Relaxed structures from a DFT study of Cl at the Σ9 (114)[1-10] symmetric tilt grain boundary in fcc Cu

They can include metastable forms and reference structures, such as a clean host or a free molecule. Learned potentials proposed many of the starting structures, and made any amorphous part.

A slab (1 Cl and 215 Cu atoms), relaxed in r2SCAN with the first 32 atoms held:
216
Lattice="10.1135 0 0 5.0567 10.727 0 0 0 35.8" pbc="T T F"
Cu 0.633 1.252 16.306
Cu 3.161 1.252 16.306
Cu 5.69 1.252 16.306
Cu 8.218 1.252 16.306
Cu 4.426 5.955 16.878
Cu 6.954 5.955 16.878
Cu 9.482 5.955 16.878
Cu 12.01 5.955 16.878
Cu 6.954 10.02 17.302
Cu 9.482 10.02 17.302
Cu 12.01 10.02 17.302
Cu 14.539 10.02 17.302
Cu 1.897 2.639 17.849
Cu 4.426 2.639 17.849
Cu 6.954 2.639 17.849
Cu 9.482 2.639 17.849
Cu 5.69 8.003 17.95
Cu 8.218 8.003 17.95
Cu 10.746 8.003 17.95
Cu 13.274 8.003 17.95
Cu 3.161 4.656 18.496
Cu 5.69 4.656 18.496
Cu 8.218 4.656 18.496
Cu 10.746 4.656 18.496
Cu 0.633 0.592 18.92
Cu 3.161 0.592 18.92
Cu 5.69 0.592 18.92
Cu 8.218 0.592 18.92
Cu 4.426 6.616 19.492
Cu 6.954 6.616 19.492
Cu 9.482 6.616 19.492
Cu 12.01 6.616 19.492
Cl 12.002 7.315 4.81
Cu 10.675 8.31 6.425
Cu 13.329 8.309 6.425
Cu 5.705 8.287 6.514
Cu 8.186 8.287 6.514
Cu 12.002 6.032 6.884
Cu 4.459 6.087 6.981
Cu 6.946 6.101 6.954
Cu 9.432 6.087 6.982
Cu 6.945 10.305 7.49
Cu 9.476 10.29 7.483
Cu 12.002 10.304 7.498
Cu 14.528 10.29 7.483
Cu 3.159 4.045 7.905
Cu 5.685 4.046 7.914
Cu 8.205 4.046 7.914
Cu 10.731 4.045 7.906
Cu 4.392 8.014 8.52
Cu 9.498 8.015 8.52
Cu 12.002 8.007 8.497
Cu 3.155 1.513 8.589
Cu 5.679 1.517 8.589
Cu 8.211 1.517 8.589
Cu 10.735 1.513 8.589
Cu 6.946 8.006 8.556
Cu 4.412 5.663 9.34
Cu 6.944 5.66 9.344
Cu 9.476 5.663 9.341
Cu 12.001 5.674 9.279
Cu 5.684 9.893 9.599
Cu 8.209 9.893 9.599
Cu 10.742 9.89 9.59
Cu 13.265 9.889 9.591
Cu 1.888 3.266 9.949
Cu 4.417 3.263 9.956
Cu 6.945 3.261 9.956
Cu 9.474 3.263 9.956
Cu 5.673 7.44 10.579
Cu 8.219 7.439 10.579
Cu 10.746 7.436 10.575
Cu 13.26 7.436 10.575
Cu 1.893 0.966 10.783
Cu 4.423 0.959 10.777
Cu 6.95 0.959 10.778
Cu 9.476 0.958 10.778
Cu 3.145 5.009 11.385
Cu 5.68 5.005 11.4
Cu 8.214 5.005 11.4
Cu 10.749 5.009 11.386
Cu 4.417 9.289 11.659
Cu 6.95 9.289 11.668
Cu 9.483 9.289 11.659
Cu 12.007 9.29 11.662
Cu 3.162 2.702 12.144
Cu 5.689 2.697 12.147
Cu 8.216 2.697 12.148
Cu 10.743 2.702 12.144
Cu 4.42 6.778 12.629
Cu 6.951 6.782 12.626
Cu 9.482 6.778 12.629
Cu 12.008 6.782 12.629
Cu 0.631 0.366 12.876
Cu 3.164 0.366 12.876
Cu 5.69 0.366 12.88
Cu 8.218 0.366 12.88
Cu 4.424 4.418 13.564
Cu 6.954 4.417 13.565
Cu 9.484 4.418 13.564
Cu 12.011 4.418 13.563
Cu 5.686 8.62 13.688
Cu 8.221 8.621 13.687
Cu 10.747 8.623 13.691
Cu 13.275 8.623 13.691
Cu 1.899 2.119 14.311
Cu 4.427 2.122 14.316
Cu 6.956 2.12 14.317
Cu 9.485 2.121 14.315
Cu 3.162 6.21 14.73
Cu 5.691 6.212 14.73
Cu 8.218 6.212 14.729
Cu 10.748 6.211 14.729
Cu 6.956 10.401 14.881
Cu 9.483 10.402 14.884
Cu 12.013 10.402 14.885
Cu 14.542 10.402 14.884
Cu 4.425 8.118 15.767
Cu 6.954 8.118 15.763
Cu 9.483 8.118 15.767
Cu 12.011 8.118 15.768
Cu 3.159 3.863 15.87
Cu 5.688 3.864 15.869
Cu 8.217 3.865 15.87
Cu 10.746 3.864 15.87
Cu 4.426 9.227 19.926
Cu 6.954 9.226 19.928
Cu 9.481 9.226 19.927
Cu 12.01 9.227 19.927
Cu 3.161 2.756 20.033
Cu 5.69 2.755 20.033
Cu 8.22 2.755 20.034
Cu 10.749 2.756 20.034
Cu 3.162 5.042 20.917
Cu 5.692 5.038 20.915
Cu 8.22 5.038 20.916
Cu 10.749 5.042 20.917
Cu 1.898 0.848 21.066
Cu 4.425 0.848 21.066
Cu 6.955 0.847 21.064
Cu 9.484 0.847 21.065
Cu 5.691 7.482 21.485
Cu 8.22 7.482 21.486
Cu 10.749 7.484 21.484
Cu 13.276 7.484 21.484
Cu 1.898 3.266 22.114
Cu 4.424 3.262 22.112
Cu 6.954 3.26 22.111
Cu 9.484 3.262 22.112
Cu 5.689 9.779 22.229
Cu 8.217 9.778 22.23
Cu 10.747 9.778 22.228
Cu 13.273 9.779 22.228
Cu 4.426 5.732 22.921
Cu 6.953 5.73 22.921
Cu 9.482 5.733 22.922
Cu 12.011 5.736 22.928
Cu 3.156 1.418 23.162
Cu 5.686 1.415 23.162
Cu 8.215 1.415 23.162
Cu 10.746 1.419 23.162
Cu 4.42 8.062 23.654
Cu 6.951 8.061 23.656
Cu 9.484 8.063 23.655
Cu 12.008 8.061 23.665
Cu 3.156 3.939 24.143
Cu 5.684 3.931 24.138
Cu 8.216 3.932 24.138
Cu 10.744 3.94 24.144
Cu 6.947 10.366 24.395
Cu 9.471 10.372 24.388
Cu 12.004 10.367 24.393
Cu 14.536 10.372 24.389
Cu 3.148 6.335 25.036
Cu 5.684 6.326 25.02
Cu 8.215 6.327 25.019
Cu 10.751 6.336 25.036
Cu 1.89 2.078 25.203
Cu 4.418 2.076 25.207
Cu 6.947 2.072 25.206
Cu 9.475 2.076 25.207
Cu 5.676 8.627 25.849
Cu 8.214 8.628 25.848
Cu 10.746 8.627 25.85
Cu 13.258 8.627 25.85
Cu 4.409 4.542 26.209
Cu 6.948 4.53 26.203
Cu 9.487 4.543 26.208
Cu 12.005 4.561 26.226
Cu 5.674 0.303 26.446
Cu 8.217 0.303 26.446
Cu 0.63 0.305 26.451
Cu 3.148 0.304 26.451
Cu 3.151 2.64 27.249
Cu 5.682 2.646 27.249
Cu 8.212 2.646 27.25
Cu 10.742 2.64 27.249
Cu 4.42 6.869 27.19
Cu 6.946 6.879 27.217
Cu 9.472 6.87 27.189
Cu 6.946 9.423 27.887
Cu 9.475 9.425 27.875
Cu 14.53 9.427 27.874
Cu 12.002 9.492 27.877
Cu 3.174 4.872 28.325
Cu 5.682 4.929 28.318
Cu 8.211 4.929 28.317
Cu 10.72 4.872 28.326
Cu 0.628 0.732 28.842
Cu 3.15 0.731 28.842
Cu 5.676 0.743 28.844
Cu 8.216 0.743 28.844
Cu 1.89 2.895 29.298
Cu 4.423 2.89 29.3
Cu 6.947 2.912 29.288
Cu 9.47 2.89 29.301

A slab (1 Cl and 216 Cu atoms), relaxed in r2SCAN with the first 32 atoms held:
217
Lattice="10.1135 0 0 5.0567 10.727 0 0 0 35.8" pbc="T T F"
Cu 0.633 1.252 16.306
Cu 3.161 1.252 16.306
Cu 5.69 1.252 16.306
Cu 8.218 1.252 16.306
Cu 4.426 5.955 16.878
Cu 6.954 5.955 16.878
Cu 9.482 5.955 16.878
Cu 12.01 5.955 16.878
Cu 6.954 10.02 17.302
Cu 9.482 10.02 17.302
Cu 12.01 10.02 17.302
Cu 14.539 10.02 17.302
Cu 1.897 2.639 17.849
Cu 4.426 2.639 17.849
Cu 6.954 2.639 17.849
Cu 9.482 2.639 17.849
Cu 5.69 8.003 17.95
Cu 8.218 8.003 17.95
Cu 10.746 8.003 17.95
Cu 13.274 8.003 17.95
Cu 3.161 4.656 18.496
Cu 5.69 4.656 18.496
Cu 8.218 4.656 18.496
Cu 10.746 4.656 18.496
Cu 0.633 0.592 18.92
Cu 3.161 0.592 18.92
Cu 5.69 0.592 18.92
Cu 8.218 0.592 18.92
Cu 4.426 6.616 19.492
Cu 6.954 6.616 19.492
Cu 9.482 6.616 19.492
Cu 12.01 6.616 19.492
Cu 5.681 8.277 6.501
Cu 8.21 8.277 6.501
Cu 10.738 8.278 6.501
Cu 13.267 8.277 6.501
Cu 4.418 6.105 6.951
Cu 6.946 6.105 6.951
Cu 9.475 6.105 6.951
Cu 12.003 6.105 6.95
Cu 6.946 10.294 7.476
Cu 9.474 10.294 7.476
Cu 12.002 10.294 7.476
Cu 14.531 10.294 7.477
Cu 3.153 4.061 7.905
Cu 5.681 4.061 7.905
Cu 8.209 4.061 7.905
Cu 10.738 4.061 7.905
Cu 4.417 8.009 8.541
Cu 6.945 8.009 8.541
Cu 9.473 8.01 8.541
Cu 12.002 8.009 8.541
Cu 3.152 1.515 8.581
Cu 5.681 1.515 8.581
Cu 8.209 1.515 8.581
Cu 10.737 1.515 8.581
Cu 4.416 5.664 9.338
Cu 6.944 5.664 9.338
Cu 9.473 5.664 9.338
Cu 12.001 5.664 9.337
Cu 5.683 9.897 9.59
Cu 8.211 9.897 9.59
Cu 10.74 9.897 9.59
Cu 13.268 9.897 9.59
Cu 1.889 3.264 9.946
Cu 4.417 3.264 9.947
Cu 6.945 3.264 9.947
Cu 9.474 3.264 9.947
Cu 5.682 7.438 10.586
Cu 8.21 7.438 10.586
Cu 10.739 7.437 10.586
Cu 13.267 7.437 10.586
Cu 1.893 0.964 10.776
Cu 4.421 0.964 10.775
Cu 6.95 0.964 10.775
Cu 9.478 0.964 10.775
Cu 3.154 5.005 11.399
Cu 5.683 5.005 11.4
Cu 8.211 5.005 11.4
Cu 10.74 5.005 11.399
Cu 4.422 9.294 11.662
Cu 6.95 9.294 11.662
Cu 9.479 9.294 11.661
Cu 12.007 9.294 11.662
Cu 3.16 2.7 12.144
Cu 5.688 2.7 12.144
Cu 8.217 2.7 12.144
Cu 10.745 2.7 12.144
Cu 4.423 6.779 12.631
Cu 6.951 6.779 12.631
Cu 9.479 6.779 12.631
Cu 12.008 6.779 12.632
Cu 0.633 0.368 12.876
Cu 3.162 0.368 12.876
Cu 5.69 0.368 12.876
Cu 8.219 0.368 12.876
Cu 4.425 4.416 13.568
Cu 6.954 4.416 13.568
Cu 9.482 4.416 13.568
Cu 12.011 4.416 13.568
Cu 5.69 8.623 13.689
Cu 8.219 8.623 13.688
Cu 10.747 8.623 13.688
Cu 13.275 8.623 13.689
Cu 1.899 2.119 14.314
Cu 4.427 2.12 14.315
Cu 6.956 2.119 14.314
Cu 9.484 2.12 14.314
Cu 3.162 6.211 14.731
Cu 5.691 6.211 14.731
Cu 8.219 6.211 14.731
Cu 10.747 6.211 14.731
Cu 6.956 10.402 14.883
Cu 9.484 10.402 14.883
Cu 12.013 10.402 14.882
Cu 14.541 10.402 14.882
Cu 4.426 8.118 15.766
Cu 6.954 8.118 15.766
Cu 9.483 8.118 15.766
Cu 12.011 8.118 15.766
Cu 3.161 3.863 15.872
Cu 5.689 3.863 15.872
Cu 8.217 3.863 15.871
Cu 10.746 3.863 15.871
Cu 4.425 9.228 19.926
Cu 6.953 9.226 19.927
Cu 9.482 9.228 19.926
Cu 12.009 9.228 19.925
Cu 3.162 2.756 20.033
Cu 5.692 2.756 20.037
Cu 8.216 2.756 20.037
Cu 10.746 2.756 20.033
Cu 3.163 5.039 20.915
Cu 5.69 5.038 20.915
Cu 8.222 5.038 20.916
Cu 10.749 5.039 20.915
Cu 1.898 0.849 21.068
Cu 4.427 0.849 21.068
Cu 6.955 0.849 21.068
Cu 9.482 0.85 21.068
Cu 5.691 7.482 21.484
Cu 8.221 7.482 21.484
Cu 10.749 7.484 21.48
Cu 13.277 7.483 21.481
Cu 1.898 3.261 22.113
Cu 4.425 3.261 22.113
Cu 6.954 3.266 22.125
Cu 9.484 3.261 22.113
Cu 5.69 9.78 22.227
Cu 8.218 9.78 22.227
Cu 10.747 9.78 22.227
Cu 13.274 9.78 22.227
Cu 4.424 5.729 22.922
Cu 6.954 5.727 22.919
Cu 9.484 5.729 22.922
Cu 12.011 5.729 22.922
Cu 3.158 1.419 23.168
Cu 5.687 1.419 23.169
Cu 8.215 1.419 23.169
Cu 10.745 1.419 23.168
Cu 4.423 8.062 23.65
Cu 6.952 8.062 23.647
Cu 9.481 8.062 23.65
Cu 12.009 8.061 23.648
Cu 3.154 3.932 24.147
Cu 10.747 3.932 24.146
Cu 5.675 3.932 24.153
Cu 8.226 3.932 24.153
Cu 6.947 10.37 24.393
Cu 9.475 10.37 24.39
Cu 12.004 10.369 24.392
Cu 14.534 10.37 24.39
Cu 3.157 6.322 25.02
Cu 5.686 6.321 25.017
Cu 8.214 6.321 25.016
Cu 10.742 6.322 25.02
Cu 1.89 2.077 25.22
Cu 4.41 2.075 25.218
Cu 6.946 2.077 25.214
Cu 9.482 2.075 25.218
Cu 5.683 8.626 25.838
Cu 8.208 8.626 25.837
Cu 10.734 8.633 25.835
Cu 13.271 8.632 25.835
Cu 4.397 4.538 26.248
Cu 6.947 4.527 26.201
Cu 9.497 4.538 26.247
Cu 12.004 4.537 26.244
Cu 0.624 0.299 26.452
Cu 3.151 0.299 26.452
Cu 5.678 0.301 26.45
Cu 8.21 0.301 26.45
Cu 4.426 6.889 27.202
Cu 6.945 6.872 27.206
Cu 9.464 6.888 27.201
Cu 12.002 6.901 27.169
Cu 3.136 2.648 27.288
Cu 5.677 2.64 27.253
Cu 8.214 2.64 27.253
Cu 10.755 2.648 27.288
Cu 6.945 9.407 27.877
Cu 9.47 9.422 27.88
Cu 12.002 9.419 27.874
Cu 14.534 9.422 27.88
Cu 5.701 4.917 28.323
Cu 8.191 4.917 28.322
Cu 3.201 4.977 28.369
Cu 10.69 4.976 28.368
Cu 0.633 0.724 28.843
Cu 3.147 0.724 28.843
Cu 5.684 0.712 28.841
Cu 8.209 0.712 28.842
Cu 4.454 2.856 29.299
Cu 6.946 2.888 29.295
Cu 9.438 2.857 29.298
Cu 1.889 2.831 29.411
Cl 12.002 5.008 30.341

A slab (1 Cl and 216 Cu atoms), relaxed in r2SCAN with the first 32 atoms held:
217
Lattice="10.1135 0 0 5.0567 10.727 0 0 0 35.8" pbc="T T F"
Cu 0.633 1.252 16.306
Cu 3.161 1.252 16.306
Cu 5.69 1.252 16.306
Cu 8.218 1.252 16.306
Cu 4.426 5.955 16.878
Cu 6.954 5.955 16.878
Cu 9.482 5.955 16.878
Cu 12.01 5.955 16.878
Cu 6.954 10.02 17.302
Cu 9.482 10.02 17.302
Cu 12.01 10.02 17.302
Cu 14.539 10.02 17.302
Cu 1.897 2.639 17.849
Cu 4.426 2.639 17.849
Cu 6.954 2.639 17.849
Cu 9.482 2.639 17.849
Cu 5.69 8.003 17.95
Cu 8.218 8.003 17.95
Cu 10.746 8.003 17.95
Cu 13.274 8.003 17.95
Cu 3.161 4.656 18.496
Cu 5.69 4.656 18.496
Cu 8.218 4.656 18.496
Cu 10.746 4.656 18.496
Cu 0.633 0.592 18.92
Cu 3.161 0.592 18.92
Cu 5.69 0.592 18.92
Cu 8.218 0.592 18.92
Cu 4.426 6.616 19.492
Cu 6.954 6.616 19.492
Cu 9.482 6.616 19.492
Cu 12.01 6.616 19.492
Cl 12 4.053 5.884
Cu 5.686 8.314 6.5
Cu 8.205 8.314 6.5
Cu 10.728 8.327 6.499
Cu 13.277 8.327 6.499
Cu 12.002 6.175 6.848
Cu 6.945 6.122 6.946
Cu 4.462 6.154 6.958
Cu 9.429 6.154 6.959
Cu 6.945 10.301 7.489
Cu 9.472 10.312 7.485
Cu 12.002 10.315 7.483
Cu 14.532 10.312 7.486
Cu 3.206 4 7.853
Cu 10.681 3.998 7.854
Cu 5.702 4.074 7.912
Cu 8.187 4.074 7.912
Cu 4.414 8.012 8.541
Cu 6.945 8.013 8.543
Cu 9.476 8.012 8.541
Cu 12.002 7.977 8.511
Cu 3.153 1.489 8.614
Cu 5.681 1.525 8.586
Cu 8.209 1.525 8.587
Cu 10.736 1.489 8.615
Cu 12 5.647 9.299
Cu 4.395 5.652 9.323
Cu 6.944 5.674 9.343
Cu 9.492 5.653 9.324
Cu 5.679 9.886 9.6
Cu 8.214 9.886 9.6
Cu 10.745 9.889 9.588
Cu 13.261 9.889 9.589
Cu 1.888 3.269 9.941
Cu 4.403 3.268 9.929
Cu 9.487 3.269 9.931
Cu 6.945 3.266 9.96
Cu 5.677 7.431 10.584
Cu 8.215 7.432 10.584
Cu 10.744 7.433 10.578
Cu 13.262 7.433 10.578
Cu 1.893 0.959 10.783
Cu 4.428 0.962 10.781
Cu 6.95 0.962 10.776
Cu 9.471 0.962 10.782
Cu 3.15 5.006 11.393
Cu 5.68 5.006 11.396
Cu 8.214 5.007 11.396
Cu 10.744 5.007 11.393
Cu 4.419 9.29 11.664
Cu 6.95 9.287 11.667
Cu 9.481 9.29 11.665
Cu 12.007 9.289 11.663
Cu 3.159 2.699 12.144
Cu 5.683 2.702 12.139
Cu 8.222 2.702 12.138
Cu 10.746 2.7 12.145
Cu 4.42 6.778 12.627
Cu 6.951 6.779 12.631
Cu 9.482 6.778 12.627
Cu 12.008 6.78 12.629
Cu 0.632 0.366 12.878
Cu 3.162 0.367 12.877
Cu 5.692 0.366 12.877
Cu 8.216 0.367 12.878
Cu 4.425 4.416 13.565
Cu 6.954 4.416 13.567
Cu 9.483 4.417 13.565
Cu 12.01 4.417 13.563
Cu 5.688 8.619 13.69
Cu 8.22 8.619 13.69
Cu 10.747 8.621 13.691
Cu 13.274 8.621 13.692
Cu 1.899 2.121 14.316
Cu 4.428 2.12 14.315
Cu 6.955 2.119 14.306
Cu 9.483 2.119 14.315
Cu 3.162 6.211 14.731
Cu 5.689 6.21 14.73
Cu 8.22 6.21 14.73
Cu 10.747 6.212 14.731
Cu 6.955 10.401 14.882
Cu 9.484 10.402 14.882
Cu 12.012 10.401 14.885
Cu 14.54 10.402 14.883
Cu 4.426 8.118 15.768
Cu 6.954 8.117 15.767
Cu 9.483 8.118 15.768
Cu 12.011 8.119 15.768
Cu 3.161 3.864 15.87
Cu 5.69 3.862 15.87
Cu 8.217 3.862 15.871
Cu 10.745 3.864 15.87
Cu 4.425 9.227 19.926
Cu 6.953 9.228 19.928
Cu 9.48 9.227 19.927
Cu 12.009 9.227 19.928
Cu 3.161 2.755 20.032
Cu 5.689 2.755 20.032
Cu 8.217 2.755 20.032
Cu 10.746 2.755 20.033
Cu 3.163 5.039 20.916
Cu 5.691 5.039 20.916
Cu 8.22 5.039 20.916
Cu 10.748 5.039 20.916
Cu 1.897 0.848 21.068
Cu 4.426 0.847 21.066
Cu 6.954 0.847 21.067
Cu 9.482 0.848 21.067
Cu 5.692 7.484 21.484
Cu 8.22 7.484 21.484
Cu 10.748 7.483 21.484
Cu 13.277 7.483 21.484
Cu 1.897 3.259 22.11
Cu 4.425 3.26 22.11
Cu 6.953 3.259 22.109
Cu 9.482 3.259 22.11
Cu 5.689 9.78 22.231
Cu 8.217 9.78 22.231
Cu 10.745 9.78 22.231
Cu 13.274 9.78 22.23
Cu 4.425 5.731 22.923
Cu 6.954 5.732 22.922
Cu 9.482 5.731 22.922
Cu 12.011 5.732 22.922
Cu 3.159 1.416 23.167
Cu 5.686 1.416 23.167
Cu 8.215 1.416 23.167
Cu 10.743 1.416 23.167
Cu 4.424 8.063 23.654
Cu 6.952 8.064 23.654
Cu 9.48 8.064 23.654
Cu 12.009 8.064 23.655
Cu 3.158 3.93 24.137
Cu 5.686 3.93 24.137
Cu 8.214 3.93 24.137
Cu 10.743 3.93 24.137
Cu 6.947 10.369 24.399
Cu 9.475 10.369 24.399
Cu 12.003 10.368 24.399
Cu 14.531 10.368 24.399
Cu 3.157 6.327 25.023
Cu 5.685 6.327 25.023
Cu 8.213 6.327 25.023
Cu 10.742 6.328 25.023
Cu 1.889 2.074 25.212
Cu 4.417 2.074 25.213
Cu 6.946 2.074 25.213
Cu 9.474 2.074 25.213
Cu 5.681 8.628 25.852
Cu 8.209 8.628 25.852
Cu 10.737 8.627 25.852
Cu 13.266 8.627 25.852
Cu 4.418 4.534 26.209
Cu 6.947 4.533 26.208
Cu 9.475 4.534 26.208
Cu 12.003 4.534 26.209
Cu 0.623 0.3 26.46
Cu 3.151 0.3 26.461
Cu 5.68 0.3 26.461
Cu 8.208 0.3 26.46
Cu 4.416 6.878 27.218
Cu 6.944 6.878 27.218
Cu 9.473 6.878 27.218
Cu 12.001 6.878 27.218
Cu 3.152 2.646 27.257
Cu 5.681 2.646 27.257
Cu 8.209 2.646 27.257
Cu 10.737 2.646 27.257
Cu 6.944 9.425 27.893
Cu 9.473 9.424 27.894
Cu 12.001 9.424 27.894
Cu 14.529 9.425 27.894
Cu 3.152 4.931 28.322
Cu 5.681 4.93 28.322
Cu 8.209 4.93 28.322
Cu 10.737 4.931 28.322
Cu 0.624 0.742 28.848
Cu 3.153 0.742 28.848
Cu 5.681 0.742 28.848
Cu 8.21 0.742 28.847
Cu 1.888 2.915 29.297
Cu 4.417 2.914 29.297
Cu 6.945 2.914 29.297
Cu 9.473 2.915 29.298
